Trigonal CsRbK2CuAs2 from first principles

CsRbK2CuAs2 was built from Cs2K2BeAs2 (R-3m; itself a constructed crystal) by replacing 50% of the Cs by Rb in an ordered pattern, then replacing Be by Cu.

Structure relaxed by r2SCAN in our DFT code. Relaxed separately: the hybrid HSE06 (our DFT code), PBEsol (our DFT code) and the machine-learned potential MACE-MPA-0.

Computing times, on virtual CPUs of a shared AMD EPYC server
Method | k-points | One run
r2SCAN (our DFT code) | 7×7×7 | 2.2 min on 2 CPUs
PBEsol (our DFT code) | 7×7×7 | 1.9 min on 1 CPU
SCAN+rVV10 (VASP) | 7×7×7 | not given
TPSS (VASP) | 7×7×7 | not given
HSE06 (our DFT code) | 7×7×7 | 87 s on 16 CPUs
MACE-MPA-0 | n/a | under 1 s on 1 CPU
One run is the wall time to compute the 7-atom cell from scratch, at fixed geometry with those k-points, plus any analysis of its bands, orbitals and charges, which differs between methods.

HSE06 tends to make a metal's bands too wide and its moments too large, so a GGA is often nearer to measurement. The density of states is a broadened average over interpolated bands, and can be 20% or more from the value at the Fermi level itself. The spins were started parallel, and another order may lie lower.

The crystal is trigonal, R3m (No. 160, hexagonal axes), with a = 5.751 Å, c = 28.736 Å. Its sites are Cu 3a (0, 0, 0.9997); K 3a (0, 0, 0.3713), 3a (0, 0, 0.6273); As 3a (0, 0, 0.0777), 3a (0, 0, 0.9217); Rb 3a (0, 0, 0.2086); Cs 3a (0, 0, 0.7937).

Property | r2SCAN | HSE06 | PBEsol | MACE-MPA-0
Formation energy (eV/atom) | −0.428 | −0.341 | −0.279 | −0.358
Spin moment per atom (μB) | 0.14 | 0.14 | 0.13 | n/a
Volume per atom (Å³) | 39.20 | 39.91 | 37.81 | 40.53
Bulk modulus (GPa) | n/a | n/a | n/a | 15
Density of states at E_F (states/eV per atom) | 0.47 | 0.33 | 0.66 | n/a
Highest phonon at Γ (cm⁻¹) | 324 | n/a | 323 | 304

It has no band gap in r2SCAN, and the states at the Fermi level are mainly As p. It has none in HSE06 either.

At 0 K, r2SCAN finds no imaginary vibration at the zone centre.